Relaxed surfaces of Mg3Te2Se (Cc)

Miller indices refer to the conventional cell with roughly a = 7.8 Å, b = 13.5 Å, c = 7.7 Å, beta = 109.4°. A slab's termination, or an adsorbate's site, needn't be the most stable one. Unless it was free, the lattice is the bulk crystal's, which may come from another functional.

A (010) slab (12 Mg, 4 Se and 8 Te atoms), relaxed in r2SCAN+rVV10 with the first 8 atoms held:
24
Lattice="7.6583 0 0 -2.5399 7.2395 0 0 0 25.5636" pbc="T T F"
Mg 6.382 3.62 11.609
Mg 3.922 0.219 11.748
Se 3.917 2.8 11.693
Te -1.187 6.408 11.753
Mg 2.712 3.66 13.811
Te 0.076 2.805 13.903
Te 2.635 6.425 14.011
Mg 0.152 0.04 14.103
Te -1.321 6.492 7.042
Te 3.807 2.906 7.16
Mg 3.619 0.276 7.691
Mg 6.227 3.91 7.863
Mg 0.14 0.194 9.419
Se 0.099 2.794 9.569
Mg 2.602 3.58 9.565
Te 2.688 6.378 9.566
Te 3.947 2.765 16.135
Se -1.183 6.417 16.227
Mg -1.132 3.813 16.257
Mg 1.292 7.227 16.359
Mg 7.332 0.265 17.818
Mg 2.32 4.028 17.93
Se 2.589 6.46 18.404
Te -0.034 2.863 18.613

A (010) slab (12 Mg, 4 Se and 8 Te atoms), relaxed in r2SCAN+rVV10:
24
Lattice="7.6583 0 0 -2.5399 7.2395 0 0 0 25.6673" pbc="T T F"
Te 0.032 2.844 7.068
Se 2.639 6.413 7.167
Mg 7.385 0.216 7.685
Mg 2.404 3.994 7.744
Mg 1.496 7.238 9.274
Mg -1.009 3.578 9.526
Te -1.113 6.359 9.522
Te 3.99 2.748 9.604
Se 0.153 2.757 11.719
Te 2.7 6.364 11.662
Mg 0.159 0.17 11.776
Mg 2.621 3.576 11.909
Mg -1.208 3.576 13.759
Mg 3.988 0.17 13.892
Se 3.982 2.757 13.948
Te -1.129 6.364 14.005
Te 0.161 2.748 16.064
Mg 2.82 3.578 16.141
Te 2.717 6.359 16.145
Mg -2.333 7.238 16.393
Mg 6.233 3.994 17.924
Mg 3.556 0.216 17.982
Se -1.19 6.413 18.501
Te 3.861 2.844 18.6

A (101) slab (30 Mg, 10 Se and 20 Te atoms), relaxed in r2SCAN+rVV10 with the first 12 atoms held:
60
Lattice="12.5066 0 0 0 13.3014 0 0 0 23.4219" pbc="T T F"
Mg 9.362 0.977 11.593
Mg 3.109 5.674 11.593
Te 10.936 3.272 11.711
Te 4.683 3.379 11.711
Se 4.696 7.713 11.714
Te 10.952 7.772 11.701
Mg 3.215 9.83 11.717
Mg 9.468 10.122 11.717
Te 4.698 12.18 11.701
Se 10.949 12.24 11.714
Mg 3.063 1.117 11.829
Mg 9.317 5.534 11.829
Te 4.824 3.278 7.027
Te 11.077 3.372 7.027
Te 4.794 7.762 7.089
Te 11.048 12.19 7.089
Se 11.105 7.718 7.24
Se 4.852 12.234 7.24
Mg 3.554 0.996 7.727
Mg 9.807 5.655 7.727
Mg 9.879 9.831 7.728
Mg 3.626 10.121 7.728
Mg 9.706 1.147 7.786
Mg 3.452 5.504 7.786
Mg 0.022 7.637 9.344
Mg 6.276 12.315 9.344
Mg 6.277 3.181 9.387
Mg 0.024 3.47 9.387
Te 1.508 1.124 9.533
Se 7.825 1.089 9.503
Te 7.762 5.527 9.533
Se 1.572 5.561 9.503
Mg 6.11 7.765 9.523
Te 1.544 9.959 9.496
Te 7.797 9.993 9.496
Mg 12.363 12.187 9.523
Se 1.525 1.088 13.91
Te 7.799 1.123 13.89
Te 1.546 5.528 13.89
Se 7.778 5.563 13.91
Mg 6.21 7.643 13.875
Te 1.532 9.996 13.925
Te 7.785 9.956 13.925
Mg 12.463 12.309 13.875
Mg 0.019 3.203 14.044
Mg 6.272 3.448 14.044
Mg 12.405 7.75 14.104
Mg 6.152 12.202 14.104
Mg 3.446 1.017 15.586
Mg 9.699 5.634 15.586
Mg 9.853 9.884 15.711
Mg 3.599 10.068 15.711
Mg 9.786 1.12 15.76
Mg 3.533 5.531 15.76
Se 10.957 7.707 16.181
Se 4.704 12.245 16.181
Te 4.922 7.779 16.335
Te 11.175 12.173 16.335
Te 4.811 3.236 16.394
Te 11.064 3.415 16.394

A (33-1) slab (30 Mg, 10 Se and 20 Te atoms), relaxed in r2SCAN+rVV10 with the first 12 atoms held:
60
Lattice="7.6777 0 0 -0.033 21.6794 0 0 0 23.4213" pbc="T T F"
Mg 2.315 7.085 11.591
Mg 4.883 10.698 11.599
Mg 4.692 0.025 11.679
Se 4.787 2.622 11.677
Mg 7.225 3.475 11.685
Te 7.339 6.245 11.666
Te 2.241 9.858 11.703
Te 4.817 13.471 11.715
Te 7.415 17.085 11.72
Se 2.281 20.688 11.724
Mg 7.462 14.315 11.831
Mg 2.333 18.091 11.81
Te 7.3 6.406 7.048
Te 2.036 20.731 7.039
Te 4.649 2.812 7.065
Te 2.281 9.885 7.059
Se 7.218 17.072 7.211
Se 4.788 13.48 7.251
Mg 4.465 0.171 7.63
Mg 7.092 3.787 7.676
Mg 1.756 18.115 7.681
Mg 2.072 7.289 7.803
Mg 4.604 11.056 7.839
Mg 6.926 14.656 7.771
Mg 0.904 10.626 9.346
Mg 3.592 14.296 9.329
Mg 6.139 17.934 9.339
Mg 6.019 7.231 9.369
Te 1.053 2.609 9.521
Mg 3.656 3.626 9.529
Se 3.612 6.236 9.529
Se 6.106 9.833 9.492
Te 0.97 13.4 9.483
Te 3.514 17.065 9.493
Te 6.077 20.712 9.494
Mg 1.077 21.496 9.528
Te 6.074 20.665 13.849
Te 1.023 2.591 13.882
Mg 3.673 3.457 13.898
Te 3.577 6.234 13.913
Te 6.131 9.887 13.948
Se 1.006 13.463 13.936
Se 3.519 17.046 13.862
Mg 1.067 21.485 13.909
Mg 3.425 14.438 13.99
Mg 5.983 17.877 14.021
Mg 6.196 7.12 14.081
Mg 1.046 10.868 14.056
Mg 1.839 7.505 15.613
Mg 7.05 14.476 15.603
Mg 1.989 18.09 15.6
Mg 7.164 3.919 15.718
Mg 4.316 10.977 15.679
Mg 4.576 0.171 15.769
Se 7.376 6.36 16.19
Se 2.112 9.932 16.16
Te 7.268 17.068 16.34
Te 2.16 20.693 16.328
Te 4.773 2.802 16.361
Te 4.598 13.583 16.354

A (22-1) slab (24 Mg, 8 Se and 16 Te atoms), relaxed in r2SCAN+rVV10 with the first 18 atoms held:
48
Lattice="7.6777 0 0 -1.2998 14.6275 0 0 0 27.0156" pbc="T T F"
Se 2.314 0.107 11.159
Mg 1.066 12.181 11.637
Te 6.148 11.173 11.7
Te 3.55 7.6 12.243
Mg 6.195 8.451 12.229
Mg 3.616 4.841 12.548
Te 0.974 4.026 12.778
Mg 1.048 1.268 13.087
Te 6.072 0.45 13.289
Mg 4.659 12.342 13.727
Se 2.22 11.497 13.849
Mg 2.125 8.93 14.243
Se -0.253 7.933 14.442
Mg -0.201 5.379 14.92
Te 4.881 4.371 14.984
Te 2.283 0.798 15.526
Mg 4.929 1.65 15.513
Mg 1.05 12.666 15.831
Se 5.855 10.4 7.38
Se 3.273 6.802 7.779
Mg 5.37 8.04 7.981
Te 0.903 3.33 8.177
Te 4.655 14.555 8.681
Mg 3.251 4.513 8.794
Mg 4.755 11.891 9.127
Mg 0.729 0.874 9.319
Mg -0.305 10.079 9.279
Te 2.231 10.848 9.486
Mg 2.382 8.052 9.795
Te -0.377 7.264 9.916
Mg -0.379 4.381 10.379
Se 4.818 3.653 10.58
Mg 4.738 1.038 10.904
Te 6.09 11.758 16.002
Te 3.537 8.154 16.494
Mg 6.19 9 16.526
Se 0.974 4.583 17.046
Mg 3.421 5.424 17.184
Se 6.093 1.126 17.713
Mg 4.499 13.245 17.717
Mg 0.913 2.005 17.764
Mg 1.994 9.593 18.232
Te 2.087 12.278 18.387
Mg 7.152 5.812 18.688
Te -0.371 8.522 18.982
Mg 4.323 2.284 19.282
Te 4.736 4.979 19.541
Te 1.993 1.378 20.091
